Relaxed point defects in BaLa2O4 (Fd-3m)

Each is one defect in a periodic cell, named by the atoms that it adds and removes. Nearby atoms may have rearranged, and its site needn't be the most stable one. Unless it was free, the lattice is the bulk crystal's, which may come from another functional.

Sr in place of one La atom (Ba16La31O64Sr, charge -1), relaxed in r2SCAN:
112
Lattice="10.494 -10.494 0 10.494 0 10.494 0 -10.494 10.494" pbc="T T T"
O 7.677 -8.059 2.435
O 2.434 -2.816 2.435
La 10.492 -13.116 2.629
La 7.871 -10.495 2.629
La 5.251 -7.868 2.626
La 2.625 -5.242 2.625
O 10.301 -10.686 2.808
O 5.056 -5.437 2.818
Ba 9.198 -6.557 3.935
Ba 3.935 -1.294 3.936
O 10.314 -12.917 5.046
O 8.07 -10.672 5.046
O 5.056 -7.676 5.058
O 2.817 -5.437 5.057
La 10.493 -10.493 5.247
La 5.246 -5.246 5.248
La 7.868 -2.625 5.242
La 2.625 -7.868 5.252
O 12.916 -10.314 5.448
O 10.671 -8.07 5.448
O 7.676 -5.056 5.437
O 5.437 -2.816 5.437
Ba 11.789 -14.429 6.558
Ba 6.558 -9.198 6.558
O 7.679 -13.308 7.68
O 10.685 -10.301 7.686
O 2.434 -8.059 7.678
O 12.918 -8.067 7.694
O 5.437 -5.055 7.677
O 7.676 -2.817 7.675
La 10.492 -18.359 7.871
La 15.737 -13.116 7.869
La 2.629 -10.495 7.872
La 13.114 -10.491 7.865
La 10.494 -7.87 7.865
La 7.868 -5.25 7.869
O 10.315 -15.942 8.071
O 13.31 -12.927 8.059
O 5.045 -10.672 8.071
O 15.548 -10.692 8.065
O 8.058 -7.677 8.06
O 10.293 -5.438 8.065
Ba 9.175 -11.811 9.176
Ba 3.935 -6.557 9.199
Ba 14.434 -6.553 9.184
Ba 9.182 -1.311 9.182
O 10.301 -18.18 10.302
O 8.071 -15.943 10.316
O 5.044 -12.917 10.316
O 15.55 -12.921 10.294
O 2.807 -10.686 10.302
O 13.311 -10.684 10.303
O 10.302 -7.675 10.303
O 8.064 -5.437 10.294
La 7.871 -18.359 10.493
La 10.493 -15.741 10.494
La 2.628 -13.116 10.493
La 13.117 -13.122 10.495
La 5.247 -10.494 10.494
La 15.74 -10.492 10.494
La 7.865 -7.871 10.496
La 10.493 -5.246 10.494
O 12.916 -15.539 10.672
O 10.686 -13.301 10.686
O 7.686 -10.301 10.686
O 18.169 -10.303 10.685
O 5.448 -8.071 10.672
O 15.932 -8.064 10.695
O 12.922 -5.055 10.694
O 10.684 -2.817 10.685
Ba 11.811 -19.67 11.812
Ba 6.558 -14.429 11.789
Ba 17.046 -14.434 11.804
Ba 11.805 -9.181 11.806
O 10.672 -15.538 12.917
O 12.919 -13.292 12.919
O 5.448 -10.314 12.917
O 15.932 -10.293 12.923
O 7.693 -8.068 12.919
O 10.694 -5.055 12.923
La 15.744 -18.342 13.139
La 13.138 -15.735 13.139
La 10.495 -13.122 13.116
La 7.865 -10.492 13.116
O 15.524 -15.955 13.203
O 13.307 -18.173 13.308
O 8.059 -12.928 13.31
O 18.562 -12.919 13.294
O 10.302 -10.684 13.312
O 13.312 -7.675 13.313
Ba 14.434 -11.803 14.435
Ba 9.183 -6.553 14.435
O 15.524 -18.277 15.526
O 13.203 -15.955 15.526
O 10.293 -12.922 15.55
O 8.064 -10.693 15.55
La 13.138 -18.341 15.745
Sr 15.74 -15.741 15.741
La 18.342 -13.139 15.737
La 10.494 -10.494 15.741
O 12.923 -10.294 15.933
O 10.694 -8.065 15.932
O 18.277 -15.526 15.957
O 15.955 -13.204 15.956
Ba 17.047 -19.677 17.047
Ba 11.803 -14.434 17.047
O 10.685 -10.302 18.17
La 18.342 -15.746 18.342
O 15.956 -15.526 18.278
La 15.736 -13.139 18.342
O 18.562 -18.188 18.563
O 13.293 -12.919 18.563

Rb in place of one La atom (Ba8La15O32Rb, charge -2), loosely relaxed in r2SCAN:
56
Lattice="0 0 10.494 0 -10.494 0 10.494 0 0" pbc="T T T"
O 7.695 -10.296 0.191
O 5.46 -8.104 0.173
O 2.384 -5.033 0.174
O 0.192 -2.798 0.185
Ba 6.554 -3.938 1.211
Ba 1.302 -9.193 1.301
O 5.457 -10.312 2.385
O 7.698 -8.055 2.43
O 4.978 -5.512 2.424
O 0.174 -5.035 2.386
O 2.434 -2.791 2.432
La 7.857 -10.492 2.628
La 5.246 -7.848 2.639
La 2.642 -5.245 2.638
La 10.491 -2.635 2.622
O 2.79 -7.702 2.792
O 8.056 -2.435 2.79
O 10.297 -0.196 2.791
Ba 9.273 -6.554 3.936
Ba 3.939 -1.214 3.936
O 4.978 -8.063 4.975
O 2.43 -5.516 4.975
O 10.317 -2.383 5.025
O 8.104 -0.177 5.027
La 10.49 -10.487 5.246
La 2.641 -7.853 5.248
Rb 5.246 -5.247 5.244
La 7.849 -2.642 5.248
O 2.386 -10.316 5.457
O 0.175 -8.099 5.457
O 8.067 -4.977 5.515
O 5.514 -2.427 5.514
Ba 6.551 -9.286 6.547
Ba 1.209 -3.939 6.548
O 0.191 -10.299 7.699
O 2.432 -8.056 7.704
O 7.7 -2.797 7.703
La 7.852 -5.253 7.848
La 5.244 -2.64 7.849
La 2.63 -10.493 7.855
La 10.489 -7.863 7.856
O 8.054 -7.708 8.051
O 10.319 -5.464 8.101
O 5.516 -4.978 8.063
O 2.789 -2.438 8.052
O 5.029 -0.176 8.101
Ba 9.186 -1.302 9.188
Ba 3.938 -6.552 9.279
O 10.298 -7.704 10.295
O 8.102 -5.46 10.312
O 5.03 -2.387 10.314
O 2.79 -0.194 10.292
La 5.242 -10.492 10.489
La 7.861 -7.859 10.487
La 10.489 -5.252 10.49
La 2.63 -2.631 10.49

Rb in place of one La atom (Ba8La15O32Rb), loosely relaxed in r2SCAN:
56
Lattice="0 0 10.494 0 -10.494 0 10.494 0 0" pbc="T T T"
La 5.221 -10.437 0.059
O 7.686 -10.278 0.105
La 2.684 -2.626 0.061
O 0.24 -2.836 0.178
O 5.493 -7.988 0.313
O 2.463 -5.07 0.271
Ba 1.328 -9.123 1.324
Ba 6.639 -3.924 1.348
O 7.866 -8.148 2.343
O 0.199 -5.115 2.359
O 5.52 -10.225 2.466
O 2.492 -2.871 2.503
La 7.953 0 2.545
La 0.03 -2.596 2.609
O 8.151 -2.347 2.632
La 2.457 -5.264 2.722
La 5.385 -7.913 2.78
O 2.949 -7.609 2.789
O 10.394 -0.215 2.81
O 6.329 -5.688 3.312
Ba 9.152 -6.569 3.855
Ba 3.919 -1.151 3.96
O 7.186 -4.808 4.174
O 2.246 -5.563 4.993
O 10.187 -2.503 5.006
O 8.033 -0.27 4.977
O 4.918 -8.127 5.052
La 7.719 -2.583 5.115
La 2.572 -7.919 5.247
La 10.439 -0.054 5.276
O 0.069 -8.163 5.415
O 2.311 -10.354 5.501
Rb 4.904 -5.246 5.588
O 5.447 -2.365 5.579
Ba 6.535 -9.349 6.576
Ba 1.219 -3.862 6.588
O 7.71 -2.89 7.551
O 0.125 -10.318 7.708
O 2.366 -8.062 7.679
La 10.439 -7.869 7.812
La 5.252 -2.576 7.924
La 2.576 0.001 7.917
O 7.996 -7.629 7.999
O 10.227 -5.428 8.024
La 7.778 -5.236 8.038
O 2.82 -2.432 8.133
O 5.506 -4.935 8.245
O 4.992 -0.14 8.186
Ba 9.172 -1.374 9.174
Ba 3.907 -6.631 9.282
O 10.319 -7.666 10.255
O 8.13 -5.38 10.295
La 0.064 -5.252 10.424
O 5.082 -2.33 10.427
O 2.79 -0.177 10.366
La 7.888 -7.897 10.464

Rb in place of one La atom (Ba8La15O32Rb, charge +2, atomic moments summing to 1.7 μB), loosely relaxed in r2SCAN:
56
Lattice="0 0 10.494 0 -10.494 0 10.494 0 0" pbc="T T T"
La 5.222 -10.423 0.037
O 7.679 -10.267 0.113
La 2.643 -2.586 0.057
O 0.222 -2.831 0.201
O 2.496 -5.063 0.284
O 5.498 -7.968 0.361
Ba 6.591 -3.897 1.175
Ba 1.312 -9.132 1.327
O 0.214 -5.134 2.338
O 7.872 -8.176 2.399
O 5.514 -10.242 2.467
O 2.457 -2.885 2.497
La 7.963 -0.028 2.526
La 0.005 -2.65 2.609
La 2.46 -5.283 2.678
O 8.054 -2.422 2.674
La 5.383 -7.958 2.778
O 2.971 -7.623 2.796
O 10.382 -0.267 2.803
O 6.365 -5.598 3.334
Ba 9.284 -6.62 3.857
Ba 3.911 -1.207 3.926
O 7.183 -4.833 4.153
O 2.183 -5.578 4.949
O 10.131 -2.521 5.025
O 8.035 -0.242 4.983
O 4.968 -8.004 5.06
La 2.589 -7.941 5.248
La 7.713 -2.515 5.172
La 10.461 -0.055 5.26
O 0.116 -8.179 5.415
O 2.346 -10.346 5.477
O 5.437 -2.433 5.562
Rb 4.829 -5.219 5.659
Ba 6.549 -9.289 6.592
Ba 1.182 -3.854 6.596
O 7.691 -2.872 7.558
O 0.144 -10.325 7.688
O 2.391 -8.057 7.669
La 10.452 -7.889 7.829
La 2.577 -10.49 7.914
La 5.235 -2.559 7.936
O 8.009 -7.619 8.025
O 10.22 -5.433 8.005
La 7.801 -5.228 8.041
O 2.811 -2.442 8.119
O 5.001 -0.143 8.165
O 5.534 -4.912 8.312
Ba 9.18 -1.355 9.177
Ba 3.919 -6.645 9.308
O 10.321 -7.657 10.263
O 8.151 -5.38 10.289
O 2.789 -0.163 10.349
La 0.061 -5.246 10.427
O 5.058 -2.31 10.389
La 7.913 -7.878 10.484

Rb in place of one La atom (Ba8La15O32Rb, charge +4), loosely relaxed in r2SCAN:
56
Lattice="0 0 10.494 0 -10.494 0 10.494 0 0" pbc="T T T"
La 5.23 -10.428 0.047
O 7.68 -10.258 0.138
La 2.655 -2.603 0.051
O 0.222 -2.828 0.198
O 2.485 -5.05 0.287
O 5.486 -7.975 0.353
Ba 6.609 -3.892 1.189
Ba 1.322 -9.131 1.33
O 7.824 -8.157 2.443
O 0.21 -5.085 2.358
O 5.506 -10.241 2.459
O 2.462 -2.876 2.488
La 7.96 0.001 2.536
La 0.012 -2.618 2.604
La 2.458 -5.261 2.694
O 8.044 -2.34 2.679
La 5.347 -7.954 2.764
O 2.94 -7.594 2.802
O 10.366 -0.236 2.816
O 6.377 -5.617 3.256
Ba 9.302 -6.61 3.887
Ba 3.914 -1.195 3.935
O 7.236 -4.884 4.092
O 4.935 -8.063 5.041
O 2.211 -5.586 4.971
O 10.136 -2.513 5.025
O 8.038 -0.261 4.986
La 7.729 -2.551 5.143
La 2.568 -7.937 5.255
La 10.441 -0.06 5.275
O 0.115 -8.185 5.434
O 2.32 -10.353 5.488
Rb 4.902 -5.244 5.61
O 5.464 -2.395 5.582
Ba 6.556 -9.309 6.581
Ba 1.195 -3.854 6.598
O 7.7 -2.913 7.544
O 0.139 -10.321 7.698
O 2.385 -8.086 7.69
La 10.457 -7.894 7.843
La 5.237 -2.57 7.929
La 2.568 -0.006 7.922
O 8.003 -7.623 8.028
O 10.222 -5.445 8.012
La 7.813 -5.238 8.028
O 2.802 -2.424 8.118
O 5.013 -0.159 8.177
O 5.531 -4.894 8.297
Ba 9.161 -1.37 9.167
Ba 3.905 -6.638 9.299
O 10.305 -7.653 10.281
O 8.146 -5.403 10.277
O 2.805 -0.176 10.347
La 0.057 -5.241 10.438
O 5.076 -2.311 10.37
La 7.893 -7.871 10.477

Rb in place of one La atom (Ba8La15O32Rb, charge -1, atomic moments summing to 0.9 μB), loosely relaxed in r2SCAN:
56
Lattice="0 0 10.494 0 -10.494 0 10.494 0 0" pbc="T T T"
O 7.692 -10.294 0.19
O 5.458 -8.106 0.187
O 2.391 -5.04 0.187
O 0.193 -2.8 0.193
Ba 6.55 -3.927 1.202
Ba 1.303 -9.187 1.304
O 5.456 -10.302 2.384
O 7.704 -8.056 2.432
O 4.974 -5.513 2.416
O 0.19 -5.04 2.387
O 2.435 -2.788 2.433
La 5.252 -7.854 2.636
La 2.649 -5.239 2.63
La 10.493 -2.624 2.621
La 7.866 -0.002 2.615
O 2.801 -7.69 2.796
O 8.056 -2.437 2.788
O 10.295 -0.197 2.793
Ba 9.293 -6.567 3.926
Ba 3.94 -1.202 3.924
O 4.976 -8.073 4.975
O 2.408 -5.524 4.965
O 10.297 -2.388 5.038
O 8.099 -0.193 5.036
La 10.492 -10.492 5.241
La 2.652 -7.859 5.247
Rb 5.247 -5.246 5.245
La 7.838 -2.636 5.24
O 2.391 -10.302 5.453
O 0.193 -8.103 5.451
O 8.086 -4.97 5.52
O 5.514 -2.418 5.512
Ba 6.55 -9.29 6.56
Ba 1.196 -3.931 6.56
O 0.193 -10.299 7.691
O 2.434 -8.057 7.7
O 7.691 -2.802 7.692
La 2.623 -10.491 7.874
La 10.491 -7.873 7.869
La 7.84 -5.254 7.853
La 5.239 -2.641 7.851
O 8.054 -7.705 8.052
O 10.299 -5.456 8.099
O 5.515 -4.981 8.072
O 2.786 -2.438 8.053
O 5.032 -0.192 8.098
Ba 9.186 -1.304 9.187
Ba 3.939 -6.568 9.286
O 10.294 -7.696 10.295
O 8.099 -5.448 10.295
O 5.031 -2.391 10.299
O 2.793 -0.194 10.297
La 7.865 -7.867 10.486
La 10.492 -5.248 10.489
La 2.622 -2.617 10.493
La 5.241 -0.001 10.487

Rb in place of one La atom (Ba8La15O32Rb, charge +1, atomic moments summing to 0.9 μB), loosely relaxed in r2SCAN:
56
Lattice="0 0 10.494 0 -10.494 0 10.494 0 0" pbc="T T T"
La 5.229 -10.428 0.041
O 7.693 -10.263 0.118
La 2.658 -2.618 0.053
O 0.223 -2.831 0.2
O 5.5 -7.974 0.339
O 2.47 -5.061 0.26
Ba 6.605 -3.891 1.205
Ba 1.31 -9.137 1.318
O 7.867 -8.166 2.41
O 0.203 -5.131 2.356
O 5.519 -10.241 2.478
O 2.463 -2.895 2.51
La 7.964 -0.014 2.528
La 0.017 -2.637 2.616
La 2.451 -5.291 2.691
O 8.062 -2.381 2.66
La 5.365 -7.963 2.78
O 2.963 -7.642 2.79
O 10.379 -0.254 2.797
O 6.408 -5.646 3.314
Ba 9.278 -6.618 3.868
Ba 3.91 -1.203 3.946
O 7.209 -4.817 4.117
O 2.214 -5.586 4.966
O 10.164 -2.514 5.005
O 8.03 -0.244 4.978
O 4.952 -8.016 5.063
La 7.714 -2.516 5.165
La 2.582 -7.924 5.26
La 10.464 -0.061 5.263
O 0.092 -8.178 5.42
O 2.336 -10.358 5.494
Rb 4.859 -5.22 5.615
O 5.434 -2.432 5.566
Ba 6.543 -9.293 6.588
Ba 1.204 -3.871 6.589
O 7.696 -2.86 7.555
O 0.129 -10.325 7.691
O 2.369 -8.06 7.68
La 10.443 -7.881 7.827
La 2.573 -10.493 7.919
La 5.228 -2.563 7.924
O 7.989 -7.614 8.029
O 10.229 -5.439 8.02
La 7.796 -5.219 8.042
O 2.81 -2.432 8.131
O 4.994 -0.123 8.174
O 5.523 -4.911 8.266
Ba 9.184 -1.359 9.182
Ba 3.911 -6.627 9.286
O 10.306 -7.662 10.266
O 8.128 -5.377 10.291
La 0.064 -5.246 10.425
O 5.068 -2.317 10.413
O 2.801 -0.171 10.367
La 7.894 -7.877 10.48

Rb in place of one La atom (Ba8La15O32Rb, charge +3, atomic moments summing to 2.6 μB), loosely relaxed in r2SCAN:
56
Lattice="0 0 10.494 0 -10.494 0 10.494 0 0" pbc="T T T"
La 5.233 -10.432 0.036
O 7.679 -10.268 0.112
La 2.635 -2.57 0.053
O 0.221 -2.827 0.2
O 2.504 -5.057 0.309
O 5.478 -7.948 0.395
Ba 6.594 -3.906 1.172
Ba 1.317 -9.131 1.332
O 0.217 -5.12 2.338
O 7.86 -8.162 2.392
O 5.507 -10.242 2.451
O 2.453 -2.862 2.488
La 7.964 -0.021 2.528
La 0.002 -2.635 2.599
La 2.466 -5.266 2.678
O 8.056 -2.415 2.681
La 5.385 -7.958 2.753
O 2.978 -7.607 2.797
O 10.379 -0.258 2.815
O 6.34 -5.602 3.33
Ba 9.276 -6.604 3.853
Ba 3.898 -1.182 3.919
O 7.154 -4.835 4.145
O 2.18 -5.567 4.945
O 4.976 -8.046 5.016
O 10.097 -2.527 5.045
O 8.038 -0.251 4.989
La 2.555 -7.943 5.234
La 7.727 -2.524 5.166
La 10.456 -0.051 5.262
O 0.137 -8.175 5.396
O 2.347 -10.324 5.47
O 5.451 -2.417 5.578
Rb 4.826 -5.231 5.672
Ba 6.577 -9.323 6.604
Ba 1.166 -3.85 6.612
O 2.411 -8.05 7.647
O 7.685 -2.901 7.551
O 0.153 -10.318 7.687
La 10.465 -7.892 7.831
La 2.58 -0.004 7.908
O 8.024 -7.638 8.023
O 10.212 -5.43 8.011
La 7.805 -5.243 8.047
La 5.233 -2.58 7.963
O 2.813 -2.445 8.116
O 5.024 -0.174 8.157
O 5.53 -4.914 8.341
Ba 9.175 -1.36 9.164
Ba 3.888 -6.643 9.331
O 10.328 -7.659 10.257
O 8.157 -5.401 10.293
O 2.8 -0.155 10.342
La 0.055 -5.239 10.435
O 5.065 -2.305 10.379
La 7.938 -7.894 10.485

Ca in place of one La atom (Ba8CaLa15O32, charge +1), loosely relaxed in r2SCAN:
56
Lattice="0 0 10.494 0 -10.494 0 10.494 0 0" pbc="T T T"
La 5.219 -10.464 0.026
La 2.643 -2.611 0.032
O 7.664 -10.299 0.162
O 2.47 -5.061 0.249
O 0.191 -2.843 0.194
O 5.465 -7.997 0.306
Ba 1.345 -9.136 1.343
Ba 6.643 -3.884 1.311
O 7.759 -8.112 2.402
O 0.247 -5.099 2.421
O 5.463 -10.216 2.499
O 2.45 -2.839 2.471
La 0.009 -2.589 2.623
La 7.905 0.001 2.593
La 2.515 -5.225 2.684
O 8.092 -2.384 2.74
La 5.342 -7.887 2.774
O 2.919 -7.594 2.828
O 10.337 -0.196 2.832
O 6.062 -5.421 3.393
Ba 9.184 -6.611 3.852
Ba 3.922 -1.284 3.974
O 7.109 -5.075 4.448
O 2.752 -5.437 5.037
O 10.191 -2.494 5.032
O 7.997 -0.278 5.032
O 4.984 -7.714 5.141
La 7.722 -2.607 5.16
La 2.622 -7.869 5.284
La 10.47 -0.027 5.277
O 0.132 -8.098 5.438
O 2.379 -10.321 5.477
Ca 5.015 -5.246 5.48
O 5.355 -2.781 5.512
Ba 6.522 -9.213 6.573
Ba 1.294 -3.899 6.554
O 7.67 -2.905 7.581
O 0.147 -10.312 7.692
O 2.386 -8.061 7.706
O 5.456 -5.059 7.751
La 10.465 -7.878 7.853
La 5.214 -2.629 7.874
La 2.593 0 7.904
O 8.025 -7.66 8.044
O 10.246 -5.432 8.022
La 7.809 -5.275 7.98
O 2.792 -2.434 8.109
O 5.02 -0.176 8.117
Ba 3.938 -6.597 9.206
Ba 9.154 -1.36 9.153
O 8.073 -5.398 10.247
O 10.302 -7.66 10.304
O 2.806 -0.18 10.346
La 0.052 -5.253 10.44
O 5.059 -2.394 10.365
La 7.873 -7.905 10.486

Ca in place of one La atom (Ba8CaLa15O32, charge +3), loosely relaxed in r2SCAN:
56
Lattice="0 0 10.494 0 -10.494 0 10.494 0 0" pbc="T T T"
La 5.22 -10.468 0.025
La 7.867 -7.902 0.002
La 2.628 -2.61 0.032
O 7.655 -10.306 0.18
O 0.177 -2.838 0.202
O 5.464 -8.006 0.311
O 2.469 -5.05 0.261
Ba 1.346 -9.142 1.333
Ba 6.646 -3.86 1.254
O 7.741 -8.112 2.431
O 0.241 -5.086 2.421
O 5.458 -10.209 2.509
O 2.44 -2.846 2.473
La 7.912 -10.49 2.585
La 10.49 -2.593 2.614
La 2.503 -5.228 2.668
La 5.315 -7.91 2.751
O 2.911 -7.587 2.829
O 8.06 -2.38 2.76
O 10.328 -0.194 2.839
O 6.086 -5.383 3.376
Ba 9.249 -6.643 3.854
Ba 3.935 -1.296 3.976
O 7.097 -5.145 4.387
O 2.755 -5.428 5.034
O 10.169 -2.493 5.038
O 8 -0.281 5.036
O 4.991 -7.656 5.142
La 7.734 -2.585 5.184
La 2.632 -7.86 5.298
La 10.48 -0.03 5.277
O 0.181 -8.093 5.442
O 2.4 -10.301 5.473
Ca 4.993 -5.239 5.506
O 5.377 -2.819 5.496
Ba 6.508 -9.199 6.57
Ba 1.267 -3.9 6.564
O 7.669 -2.904 7.59
O 0.169 -10.31 7.679
O 2.394 -8.076 7.712
O 5.455 -5.062 7.75
La 10.472 -7.883 7.871
La 5.22 -2.63 7.88
La 2.606 -0.007 7.905
O 10.232 -5.441 8.022
La 7.813 -5.27 7.976
O 8.025 -7.661 8.055
O 2.79 -2.441 8.11
O 5.026 -0.182 8.115
Ba 9.166 -1.346 9.143
Ba 3.936 -6.6 9.219
O 8.072 -5.411 10.237
O 10.289 -7.652 10.318
O 5.053 -2.395 10.342
O 2.809 -0.189 10.335
La 0.047 -5.246 10.447

Ca in place of one La atom (Ba8CaLa15O32, charge +2, atomic moments summing to 0.9 μB), loosely relaxed in r2SCAN:
56
Lattice="0 0 10.494 0 -10.494 0 10.494 0 0" pbc="T T T"
La 5.229 -10.455 0.003
La 7.885 -7.897 0.012
La 2.635 -2.608 0.029
O 7.676 -10.298 0.183
O 0.185 -2.842 0.193
O 5.477 -7.992 0.332
O 2.475 -5.049 0.254
Ba 6.651 -3.83 1.213
Ba 1.359 -9.163 1.334
O 7.739 -8.101 2.444
O 0.231 -5.113 2.412
O 5.457 -10.241 2.506
O 2.429 -2.86 2.474
La 10.483 -2.615 2.622
La 7.92 -0.008 2.576
La 2.487 -5.244 2.684
La 5.31 -7.966 2.751
O 2.923 -7.613 2.823
O 8.045 -2.423 2.773
O 10.319 -0.211 2.82
O 6.089 -5.363 3.429
Ba 9.282 -6.676 3.841
Ba 3.916 -1.322 3.982
O 7.045 -5.141 4.373
O 2.708 -5.438 5.039
O 10.179 -2.497 5.023
O 7.997 -0.259 5.043
O 5.028 -7.594 5.136
La 7.744 -2.528 5.202
La 2.633 -7.869 5.291
La 0.011 -0.042 5.262
O 0.169 -8.115 5.423
O 2.403 -10.316 5.465
O 5.366 -2.864 5.488
Ca 4.927 -5.221 5.559
Ba 6.511 -9.169 6.575
Ba 1.268 -3.893 6.57
O 7.674 -2.889 7.58
O 0.164 -10.317 7.671
O 2.391 -8.059 7.694
O 5.449 -5.042 7.784
La 2.6 -10.491 7.897
La 10.469 -7.887 7.858
La 5.198 -2.615 7.865
O 10.234 -5.449 8.017
La 7.807 -5.256 8.013
O 8.025 -7.646 8.061
O 2.793 -2.425 8.111
O 5.032 -0.164 8.103
Ba 9.165 -1.335 9.137
Ba 3.934 -6.602 9.225
O 10.302 -7.662 10.312
O 8.081 -5.396 10.267
O 5.071 -2.373 10.342
O 2.822 -0.177 10.334
La 0.07 -5.252 10.428

Ca in place of one La atom (Ba16CaLa31O64, charge -1), relaxed in r2SCAN:
112
Lattice="10.494 -10.494 0 10.494 0 10.494 0 -10.494 10.494" pbc="T T T"
O 7.677 -8.059 2.434
O 2.435 -2.818 2.433
La 10.492 -13.117 2.627
La 7.872 -10.496 2.626
La 5.248 -7.871 2.622
La 2.624 -5.247 2.622
O 10.307 -10.682 2.81
O 5.056 -5.439 2.817
Ba 9.199 -6.557 3.936
Ba 3.937 -1.296 3.935
O 10.302 -12.927 5.044
O 8.062 -10.687 5.043
O 5.056 -7.677 5.055
O 2.818 -5.439 5.054
La 10.494 -10.495 5.246
La 2.624 -7.871 5.247
La 5.247 -5.247 5.246
O 12.928 -10.301 5.449
O 10.689 -8.061 5.447
O 7.677 -5.055 5.438
O 5.439 -2.817 5.438
Ba 11.79 -14.431 6.556
Ba 6.558 -9.2 6.556
O 7.659 -13.331 7.657
O 10.683 -10.307 7.682
O 2.436 -8.059 7.676
O 12.92 -8.069 7.705
O 5.44 -5.055 7.676
O 7.678 -2.817 7.676
La 10.493 -18.36 7.871
La 2.628 -10.496 7.871
La 13.117 -10.492 7.866
La 10.496 -7.872 7.864
La 7.872 -5.248 7.87
La 5.247 -2.622 7.87
O 10.302 -15.943 8.061
O 13.312 -12.929 8.058
O 5.045 -10.687 8.061
O 15.55 -10.69 8.062
O 8.059 -7.677 8.057
O 10.299 -5.44 8.062
Ba 9.159 -11.83 9.157
Ba 3.938 -6.557 9.198
Ba 14.442 -6.547 9.166
Ba 9.184 -1.311 9.182
O 10.307 -18.177 10.305
O 8.062 -15.942 10.301
O 5.044 -12.927 10.301
O 15.55 -12.925 10.297
O 2.812 -10.682 10.306
O 13.314 -10.685 10.302
O 10.303 -7.675 10.301
O 8.064 -5.439 10.296
La 7.872 -18.359 10.491
La 10.495 -15.74 10.494
La 2.625 -13.118 10.49
La 13.117 -13.12 10.495
La 5.248 -10.495 10.493
La 15.742 -10.493 10.493
La 7.868 -7.872 10.495
La 10.495 -5.248 10.493
O 12.928 -15.538 10.687
O 10.682 -13.304 10.682
O 7.684 -10.307 10.681
O 18.169 -10.302 10.684
O 5.45 -8.061 10.687
O 15.934 -8.063 10.689
O 12.925 -5.056 10.689
O 10.684 -2.821 10.684
Ba 11.83 -19.653 11.829
Ba 6.557 -14.431 11.789
Ba 17.042 -14.441 11.819
Ba 11.805 -9.183 11.803
O 10.689 -15.538 12.927
O 12.921 -13.281 12.919
O 5.451 -10.3 12.927
O 15.933 -10.298 12.924
O 7.707 -8.068 12.919
O 10.691 -5.056 12.923
La 10.497 -13.121 13.117
La 7.868 -10.492 13.115
La 15.768 -18.313 13.169
La 13.171 -15.714 13.168
O 13.331 -18.152 13.329
O 15.554 -15.928 13.297
O 8.06 -12.929 13.311
O 18.563 -12.92 13.28
O 10.304 -10.685 13.313
O 13.312 -7.677 13.31
Ba 14.443 -11.821 14.441
Ba 9.168 -6.547 14.44
O 10.298 -12.925 15.55
O 8.064 -10.69 15.548
O 15.555 -18.182 15.554
O 13.303 -15.928 15.554
Ca 15.738 -15.743 15.741
La 18.313 -13.169 15.714
La 7.871 -13.117 15.739
La 10.495 -10.494 15.74
La 13.17 -18.314 15.766
O 18.188 -15.552 15.929
O 15.93 -13.297 15.929
O 12.926 -10.298 15.932
O 10.691 -8.063 15.932
Ba 17.042 -19.661 17.04
Ba 11.821 -14.442 17.04
O 15.93 -15.553 18.183
O 10.686 -10.302 18.167
La 18.314 -15.768 18.311
La 15.716 -13.169 18.312
O 18.564 -18.201 18.562
O 13.282 -12.92 18.561
